Relaxed structures from a DFT study of Co on Si's site at the Frank partial of interstitial type in Si (Fd-3m)

They can include metastable forms and reference structures, such as a clean host or a free molecule. Learned potentials proposed many of the starting structures, and made any amorphous part.

The defect in the dipole's cell (CoSi623, charge -1, net moment 2 μB), relaxed in r2SCAN:
624
Lattice="20.0514 -20.3168 -0.0005 20.2121 20.3168 -0.0013 0 0 15.3992" pbc="T T T"
Si 25.356 -12.397 0.016
Si 25.375 -10.055 0.049
Si 18.656 -9.756 0.018
Si 14.124 -9.157 0.008
Si 20.906 -9.006 0.034
Si 14.143 -6.767 0.043
Si 25.578 6.791 0.033
Si 18.801 9.021 0.034
Si 25.587 9.184 -0.001
Si 21.05 9.772 0.013
Si 14.33 12.402 0.017
Si 27.659 -9.529 0.089
Si 27.66 -7.148 0.098
Si 20.942 -6.653 0.069
Si 29.918 -6.561 0.101
Si 23.224 -5.964 0.083
Si 16.38 -5.895 0.064
Si 29.96 -4.171 0.118
Si 23.291 -3.584 0.112
Si 16.397 -3.515 0.111
Si 25.595 -2.892 0.123
Si 11.805 -2.811 0.119
Si 18.679 -2.736 0.116
Si 21.061 2.75 0.112
Si 27.949 2.877 0.111
Si 23.342 3.529 0.098
Si 16.461 3.603 0.13
Si 23.345 5.911 0.055
Si 16.502 5.979 0.091
Si 9.779 6.556 0.124
Si 18.782 6.669 0.07
Si 12.044 7.138 0.109
Si 12.04 9.52 0.089
Si 14.323 10.058 0.052
Si 25.742 -0.471 0.18
Si 18.739 -0.364 0.178
Si 21.023 0.377 0.169
Si 14.173 2.892 0.16
Si 9.758 4.16 0.172
Si 28.071 0.392 0.338
Si 14.183 0.472 0.273
Si 11.918 -0.295 0.426
Si 8.288 -1.336 1.476
Si 31.45 1.421 1.455
Si 5.999 -1.134 1.603
Si 33.652 -1.127 1.641
Si 5.941 1.127 1.659
Si 33.705 1.141 1.677
Si 3.829 1.954 1.746
Si 37.778 1.977 1.744
Si 22.062 18.352 1.74
Si 19.717 -19.146 1.76
Si 17.55 -15.996 1.848
Si 6.383 -4.762 1.843
Si 8.503 -3.63 1.842
Si 35.777 -1.937 1.75
Si 22.122 16.01 1.838
Si 19.911 19.158 1.76
Si 24.113 -16.064 1.874
Si 19.746 -15.205 1.862
Si 26.442 -13.255 1.94
Si 13.098 -13.183 1.88
Si 19.753 -12.873 1.901
Si 15.276 -12.215 1.897
Si 21.989 -12.145 1.919
Si 15.285 -9.861 1.929
Si 10.815 -9.564 1.897
Si 17.513 -9.009 1.946
Si 10.861 -7.187 1.891
Si 33.323 -4.731 1.896
Si 35.617 -4.243 1.876
Si 31.23 3.69 1.875
Si 6.358 4.736 1.899
Si 33.324 4.816 1.86
Si 28.852 7.229 1.892
Si 22.201 9.032 1.94
Si 28.893 9.605 1.895
Si 24.428 9.893 1.921
Si 17.701 12.157 1.917
Si 24.432 12.25 1.886
Si 19.936 12.885 1.897
Si 26.615 13.229 1.867
Si 13.25 13.262 1.943
Si 19.928 15.217 1.857
Si 28.743 -10.446 2.018
Si 22.017 -9.809 1.956
Si 24.293 -9.181 1.976
Si 31.001 -7.495 2.015
Si 24.324 -6.817 2.006
Si 17.535 -6.648 1.983
Si 26.605 -6.201 2.026
Si 12.985 -6.027 1.971
Si 19.8 -5.874 1.996
Si 12.976 -3.592 2.033
Si 19.844 -3.51 2.032
Si 22.14 -2.782 2.038
Si 15.239 -2.735 2.043
Si 24.512 2.75 2.022
Si 19.901 3.528 2.033
Si 26.758 3.63 2.021
Si 19.927 5.893 1.996
Si 26.736 6.063 1.966
Si 13.112 6.203 2.038
Si 22.19 6.669 1.976
Si 15.392 6.825 2.013
Si 8.695 7.492 2.034
Si 15.411 9.189 1.978
Si 17.686 9.82 1.956
Si 10.957 10.442 2.016
Si 26.665 -3.793 2.052
Si 28.943 -3.146 2.082
Si 22.219 -0.405 2.07
Si 24.525 0.347 2.084
Si 17.591 0.421 2.108
Si 17.61 2.798 2.055
Si 10.793 3.153 2.132
Si 13.074 3.796 2.075
Si 15.32 -0.34 2.168
Si 28.942 -0.704 2.376
Si 10.873 0.715 2.428
Si 8.815 -0.067 3.34
Si 30.944 0.134 3.334
Si 5.017 -1.923 3.551
Si 32.562 -1.567 3.628
Si 7.137 1.595 3.583
Si 34.671 1.946 3.604
Si 20.736 -18.345 3.692
Si 2.859 -1.158 3.657
Si 36.803 -1.143 3.673
Si 2.825 1.155 3.671
Si 36.814 1.171 3.684
Si 18.894 18.357 3.69
Si 20.823 -16.003 3.783
Si 23.041 -15.266 3.802
Si 16.469 -15.223 3.783
Si 23.078 -12.952 3.841
Si 16.437 -12.901 3.818
Si 18.648 -12.095 3.832
Si 11.962 -10.222 3.824
Si 9.711 -6.534 3.806
Si 5.177 -4.212 3.759
Si 9.728 -4.144 3.79
Si 32.257 -3.858 3.82
Si 7.442 3.879 3.821
Si 29.983 4.194 3.798
Si 34.517 4.239 3.774
Si 29.995 6.576 3.811
Si 32.131 7.733 3.805
Si 27.744 10.26 3.819
Si 21.05 12.113 3.825
Si 27.785 12.624 3.798
Si 23.262 12.924 3.808
Si 16.612 12.96 3.841
Si 23.221 15.246 3.768
Si 16.639 15.275 3.8
Si 18.854 16.014 3.78
Si 25.358 -12.394 3.866
Si 25.377 -10.051 3.899
Si 18.658 -9.754 3.868
Si 27.662 -9.523 3.939
Si 14.125 -9.158 3.857
Si 20.906 -9.006 3.884
Si 27.664 -7.14 3.949
Si 14.144 -6.766 3.892
Si 20.937 -6.655 3.919
Si 23.216 -5.967 3.933
Si 16.381 -5.894 3.912
Si 23.341 3.526 3.941
Si 23.343 5.91 3.902
Si 16.502 5.978 3.94
Si 18.782 6.669 3.918
Si 25.573 6.797 3.885
Si 18.802 9.021 3.883
Si 25.584 9.189 3.851
Si 12.04 9.52 3.938
Si 21.05 9.772 3.862
Si 14.324 10.054 3.903
Si 14.334 12.397 3.866
Si 29.927 -6.556 3.955
Si 29.948 -4.158 3.989
Si 23.272 -3.59 3.965
Si 16.4 -3.514 3.959
Si 25.561 -2.882 3.981
Si 11.805 -2.811 3.969
Si 18.683 -2.735 3.96
Si 18.753 -0.364 4.013
Si 21.045 0.376 3.995
Si 21.061 2.75 3.957
Si 27.924 2.841 3.952
Si 14.173 2.891 4.008
Si 16.462 3.602 3.977
Si 9.757 4.159 4.022
Si 9.778 6.556 3.974
Si 12.043 7.138 3.959
Si 25.579 -0.457 4.078
Si 14.183 0.471 4.12
Si 27.84 0.317 4.207
Si 11.918 -0.296 4.274
Si 8.281 -1.337 5.327
Si 31.396 1.366 5.346
Si 5.991 -1.135 5.457
Si 5.931 1.127 5.514
Si 33.681 1.159 5.501
Si 19.74 -19.148 5.625
Si 35.841 -1.941 5.62
Si 33.738 -1.103 5.567
Si 3.816 1.952 5.605
Si 37.81 1.98 5.618
Si 22.062 18.351 5.593
Si 19.911 19.158 5.615
Si 24.11 -16.066 5.725
Si 17.559 -15.994 5.703
Si 19.753 -15.204 5.716
Si 13.086 -13.2 5.727
Si 15.269 -12.227 5.746
Si 10.815 -9.566 5.747
Si 10.861 -7.188 5.74
Si 6.381 -4.76 5.695
Si 33.331 -4.729 5.745
Si 35.624 -4.243 5.725
Si 8.502 -3.63 5.693
Si 31.197 3.663 5.7
Si 6.356 4.736 5.748
Si 33.313 4.792 5.706
Si 28.846 7.227 5.742
Si 28.891 9.604 5.745
Si 24.429 12.253 5.738
Si 19.937 12.885 5.747
Si 26.613 13.231 5.719
Si 19.931 15.217 5.709
Si 22.124 16.01 5.689
Si 26.441 -13.255 5.79
Si 19.756 -12.872 5.753
Si 21.99 -12.145 5.77
Si 15.28 -9.87 5.779
Si 22.016 -9.809 5.807
Si 24.291 -9.183 5.826
Si 17.508 -9.015 5.796
Si 17.529 -6.653 5.834
Si 12.985 -6.028 5.821
Si 19.792 -5.88 5.847
Si 19.926 5.892 5.845
Si 26.729 6.053 5.812
Si 22.189 6.668 5.825
Si 22.2 9.032 5.79
Si 15.413 9.186 5.828
Si 17.688 9.818 5.806
Si 24.426 9.895 5.773
Si 17.704 12.155 5.768
Si 13.254 13.26 5.791
Si 28.744 -10.445 5.868
Si 31.004 -7.496 5.867
Si 24.317 -6.819 5.856
Si 26.598 -6.202 5.875
Si 26.64 -3.793 5.902
Si 12.977 -3.592 5.882
Si 19.831 -3.516 5.883
Si 28.916 -3.149 5.946
Si 22.121 -2.786 5.892
Si 15.241 -2.735 5.891
Si 22.156 -0.409 5.942
Si 17.597 0.421 5.949
Si 24.488 2.749 5.878
Si 17.61 2.797 5.903
Si 19.9 3.527 5.88
Si 26.746 3.613 5.866
Si 13.076 3.795 5.924
Si 13.113 6.202 5.886
Si 15.394 6.823 5.863
Si 8.695 7.492 5.883
Si 10.959 10.44 5.865
Si 15.324 -0.34 6.012
Si 24.424 0.351 5.975
Si 10.795 3.152 5.981
Si 28.839 -0.705 6.22
Si 10.878 0.714 6.276
Si 8.821 -0.067 7.186
Si 30.861 0.084 7.195
Si 5.007 -1.921 7.406
Si 7.143 1.595 7.428
Si 32.528 -1.579 7.48
Si 2.845 -1.159 7.517
Si 2.814 1.154 7.537
Si 36.791 1.173 7.53
Si 34.639 1.945 7.454
Si 20.723 -18.348 7.569
Si 20.821 -16.005 7.639
Si 16.464 -15.228 7.634
Si 5.175 -4.21 7.611
Si 9.729 -4.145 7.639
Si 36.823 -1.14 7.552
Si 29.971 4.175 7.642
Si 34.507 4.237 7.627
Si 27.786 12.621 7.649
Si 23.219 15.248 7.622
Si 18.854 16.014 7.631
Si 18.909 18.358 7.556
Si 23.04 -15.268 7.654
Si 23.076 -12.954 7.693
Si 16.432 -12.906 7.668
Si 25.356 -12.397 7.716
Si 18.644 -12.099 7.682
Si 11.96 -10.228 7.673
Si 25.375 -10.054 7.749
Si 18.653 -9.759 7.718
Si 14.122 -9.162 7.707
Si 20.902 -9.011 7.734
Si 14.141 -6.77 7.743
Si 9.711 -6.535 7.655
Si 32.252 -3.872 7.667
Si 7.443 3.879 7.669
Si 29.992 6.565 7.656
Si 25.571 6.792 7.734
Si 32.127 7.724 7.655
Si 18.802 9.02 7.734
Si 25.584 9.185 7.699
Si 21.05 9.771 7.714
Si 27.744 10.257 7.671
Si 21.048 12.114 7.677
Si 14.337 12.398 7.716
Si 23.26 12.926 7.66
Si 16.614 12.96 7.692
Si 16.64 15.274 7.653
Si 27.66 -9.526 7.788
Si 27.659 -7.144 7.797
Si 20.93 -6.659 7.769
Si 29.923 -6.563 7.804
Si 23.209 -5.972 7.784
Si 16.377 -5.897 7.763
Si 29.941 -4.165 7.838
Si 23.256 -3.596 7.816
Si 16.394 -3.517 7.81
Si 25.541 -2.889 7.835
Si 11.807 -2.812 7.818
Si 18.674 -2.738 7.813
Si 21.05 2.75 7.81
Si 27.904 2.828 7.802
Si 23.327 3.53 7.796
Si 16.464 3.6 7.828
Si 23.338 5.912 7.755
Si 16.503 5.977 7.79
Si 9.779 6.555 7.822
Si 18.783 6.668 7.769
Si 12.045 7.135 7.806
Si 12.043 9.515 7.785
Si 14.325 10.054 7.751
Si 25.533 -0.465 7.933
Si 18.727 -0.366 7.872
Si 21.003 0.377 7.86
Si 14.175 2.891 7.858
Si 9.758 4.159 7.871
Si 14.189 0.471 7.969
Si 11.923 -0.296 8.123
Si 27.79 0.301 8.068
Si 8.288 -1.336 9.173
Si 31.362 1.356 9.185
Si 5.999 -1.134 9.303
Si 33.695 -1.106 9.433
Si 5.945 1.127 9.361
Si 33.645 1.156 9.354
Si 19.686 -19.147 9.492
Si 6.383 -4.761 9.543
Si 8.504 -3.63 9.541
Si 35.807 -1.937 9.476
Si 3.834 1.953 9.451
Si 37.736 1.971 9.498
Si 31.187 3.653 9.545
Si 22.119 16.012 9.542
Si 22.047 18.354 9.457
Si 19.891 19.158 9.493
Si 24.113 -16.064 9.575
Si 17.543 -16.001 9.559
Si 19.741 -15.21 9.568
Si 26.442 -13.256 9.64
Si 13.081 -13.207 9.579
Si 19.748 -12.878 9.604
Si 15.263 -12.232 9.597
Si 21.984 -12.15 9.62
Si 15.277 -9.874 9.63
Si 10.814 -9.571 9.597
Si 17.505 -9.019 9.647
Si 10.861 -7.191 9.59
Si 33.329 -4.733 9.596
Si 35.62 -4.243 9.574
Si 6.359 4.736 9.598
Si 33.304 4.783 9.56
Si 28.849 7.213 9.594
Si 22.2 9.032 9.642
Si 28.892 9.594 9.593
Si 24.427 9.893 9.621
Si 17.7 12.157 9.623
Si 24.431 12.251 9.587
Si 19.935 12.887 9.6
Si 26.614 13.231 9.568
Si 13.253 13.257 9.64
Si 19.926 15.22 9.563
Si 28.743 -10.449 9.716
Si 22.011 -9.814 9.657
Si 24.287 -9.189 9.676
Si 31.006 -7.513 9.709
Si 24.312 -6.825 9.705
Si 17.526 -6.656 9.684
Si 26.592 -6.211 9.725
Si 12.985 -6.03 9.671
Si 19.789 -5.883 9.698
Si 26.632 -3.804 9.748
Si 12.976 -3.593 9.733
Si 19.825 -3.519 9.735
Si 22.113 -2.79 9.746
Si 15.239 -2.736 9.744
Si 24.479 2.747 9.728
Si 19.899 3.527 9.736
Si 26.736 3.61 9.718
Si 19.926 5.892 9.698
Si 26.727 6.049 9.661
Si 13.113 6.202 9.736
Si 22.189 6.668 9.679
Si 15.394 6.824 9.712
Si 8.695 7.49 9.732
Si 15.412 9.188 9.679
Si 17.687 9.82 9.657
Si 10.96 10.43 9.71
Si 28.907 -3.162 9.791
Si 22.135 -0.412 9.794
Si 24.396 0.348 9.829
Si 17.591 0.421 9.812
Si 17.609 2.797 9.757
Si 10.795 3.152 9.831
Si 13.076 3.795 9.774
Si 15.32 -0.34 9.869
Si 28.822 -0.717 10.052
Si 10.88 0.715 10.125
Si 8.823 -0.069 11.035
Si 30.816 0.109 11.059
Si 5.021 -1.924 11.251
Si 7.148 1.595 11.28
Si 20.739 -18.346 11.399
Si 32.481 -1.569 11.355
Si 2.865 -1.158 11.36
Si 36.744 -1.146 11.436
Si 2.828 1.154 11.374
Si 36.684 1.169 11.414
Si 34.493 1.907 11.38
Si 18.851 18.363 11.422
Si 20.823 -16.004 11.486
Si 23.041 -15.267 11.502
Si 16.442 -15.241 11.487
Si 23.076 -12.954 11.542
Si 16.42 -12.916 11.52
Si 18.634 -12.107 11.532
Si 11.961 -10.23 11.523
Si 9.711 -6.535 11.504
Si 5.177 -4.212 11.459
Si 9.729 -4.145 11.489
Si 32.249 -3.872 11.513
Si 7.444 3.88 11.519
Si 29.972 4.155 11.498
Si 34.482 4.212 11.488
Si 29.999 6.551 11.508
Si 32.126 7.722 11.506
Si 25.586 9.185 11.549
Si 27.745 10.256 11.517
Si 21.049 12.113 11.526
Si 27.787 12.621 11.496
Si 23.262 12.924 11.508
Si 16.607 12.965 11.545
Si 23.22 15.245 11.47
Si 16.629 15.281 11.51
Si 18.843 16.017 11.484
Si 25.356 -12.399 11.565
Si 25.373 -10.057 11.598
Si 18.649 -9.764 11.568
Si 27.658 -9.532 11.637
Si 14.121 -9.163 11.558
Si 20.898 -9.015 11.585
Si 27.659 -7.154 11.644
Si 14.142 -6.771 11.593
Si 20.928 -6.664 11.619
Si 29.926 -6.592 11.642
Si 23.207 -5.978 11.634
Si 16.378 -5.897 11.614
Si 27.901 2.816 11.644
Si 23.342 5.911 11.607
Si 16.502 5.978 11.641
Si 18.782 6.668 11.62
Si 25.574 6.792 11.585
Si 18.801 9.02 11.584
Si 12.041 9.517 11.638
Si 21.05 9.771 11.564
Si 14.323 10.056 11.602
Si 14.33 12.401 11.572
Si 29.946 -4.211 11.659
Si 23.255 -3.603 11.666
Si 16.396 -3.517 11.662
Si 25.54 -2.902 11.683
Si 11.806 -2.811 11.668
Si 18.677 -2.737 11.667
Si 18.737 -0.365 11.731
Si 21.019 0.377 11.727
Si 21.056 2.75 11.665
Si 14.173 2.892 11.709
Si 23.336 3.528 11.655
Si 16.462 3.602 11.68
Si 9.759 4.16 11.721
Si 9.78 6.556 11.673
Si 12.045 7.137 11.658
Si 25.513 -0.483 11.769
Si 14.185 0.471 11.822
Si 27.754 0.285 11.889
Si 11.92 -0.296 11.974
Si 8.291 -1.337 13.024
Si 6.002 -1.135 13.153
Si 5.944 1.126 13.21
Si 31.056 1.204 13.231
Si 19.716 -19.148 13.314
Si 33.418 1.126 13.283
Si 3.831 1.954 13.297
Si 37.777 1.974 13.304
Si 22.064 18.35 13.291
Si 19.914 19.157 13.318
Si 24.113 -16.064 13.424
Si 17.549 -16 13.402
Si 19.744 -15.207 13.414
Si 13.07 -13.222 13.432
Si 15.254 -12.237 13.447
Si 10.815 -9.567 13.445
Si 10.861 -7.189 13.439
Si 6.384 -4.762 13.393
Si 35.602 -4.233 13.428
Si 8.504 -3.631 13.391
Si 35.685 -1.917 13.36
Si 33.524 -1.133 13.392
Si 31.153 3.576 13.406
Si 6.359 4.736 13.448
Si 33.269 4.761 13.41
Si 28.855 7.221 13.439
Si 28.893 9.598 13.44
Si 24.432 12.25 13.436
Si 19.935 12.886 13.447
Si 26.615 13.229 13.417
Si 19.926 15.218 13.409
Si 22.121 16.009 13.389
Si 26.441 -13.256 13.49
Si 19.751 -12.875 13.452
Si 21.986 -12.148 13.469
Si 15.275 -9.877 13.479
Si 22.014 -9.812 13.506
Si 24.29 -9.187 13.525
Si 17.505 -9.019 13.497
Si 17.529 -6.656 13.534
Si 12.985 -6.028 13.521
Si 19.793 -5.88 13.549
Si 33.313 -4.722 13.458
Si 19.926 5.893 13.548
Si 26.738 6.053 13.509
Si 22.189 6.669 13.528
Si 22.2 9.032 13.491
Si 15.411 9.189 13.529
Si 17.686 9.82 13.506
Si 24.428 9.893 13.471
Si 17.701 12.156 13.469
Si 13.243 13.267 13.493
Si 28.742 -10.449 13.567
Si 30.999 -7.506 13.569
Si 24.32 -6.823 13.553
Si 26.602 -6.212 13.572
Si 26.662 -3.807 13.586
Si 12.975 -3.592 13.583
Si 19.834 -3.515 13.587
Si 28.95 -3.181 13.584
Si 22.127 -2.786 13.598
Si 15.239 -2.735 13.594
Si 24.504 2.746 13.583
Si 17.609 2.798 13.607
Si 19.899 3.528 13.586
Si 26.761 3.615 13.569
Si 13.075 3.797 13.625
Si 13.112 6.204 13.587
Si 15.393 6.825 13.563
Si 8.695 7.49 13.582
Si 10.957 10.435 13.565
Si 29.047 -0.733 13.689
Si 22.177 -0.409 13.66
Si 15.319 -0.34 13.719
Si 24.462 0.345 13.699
Si 17.59 0.421 13.662
Si 10.795 3.153 13.681
Si 10.878 0.716 13.976
Si 8.822 -0.068 14.886
Si 5.019 -1.923 15.099
Si 7.146 1.595 15.129
Si 34.589 1.927 15.131
Si 20.737 -18.345 15.24
Si 2.861 -1.159 15.206
Si 36.798 -1.145 15.234
Co 30.41 0.163 15.185
Si 2.825 1.154 15.22
Si 36.756 1.169 15.208
Si 18.89 18.356 15.241
Si 20.823 -16.003 15.333
Si 16.45 -15.232 15.328
Si 5.177 -4.212 15.308
Si 9.729 -4.145 15.339
Si 32.156 -1.49 15.268
Si 34.494 4.223 15.318
Si 27.787 12.62 15.346
Si 23.221 15.245 15.318
Si 18.846 16.013 15.329
Si 23.041 -15.266 15.351
Si 23.076 -12.953 15.391
Si 16.429 -12.908 15.365
Si 18.642 -12.099 15.38
Si 11.963 -10.22 15.372
Si 9.711 -6.535 15.354
Si 32.265 -3.825 15.382
Si 7.444 3.88 15.37
Si 30.007 4.202 15.363
Si 30.005 6.58 15.36
Si 32.132 7.737 15.358
Si 27.747 10.256 15.366
Si 21.049 12.113 15.375
Si 23.262 12.923 15.358
Si 16.609 12.963 15.389
Si 16.629 15.278 15.35
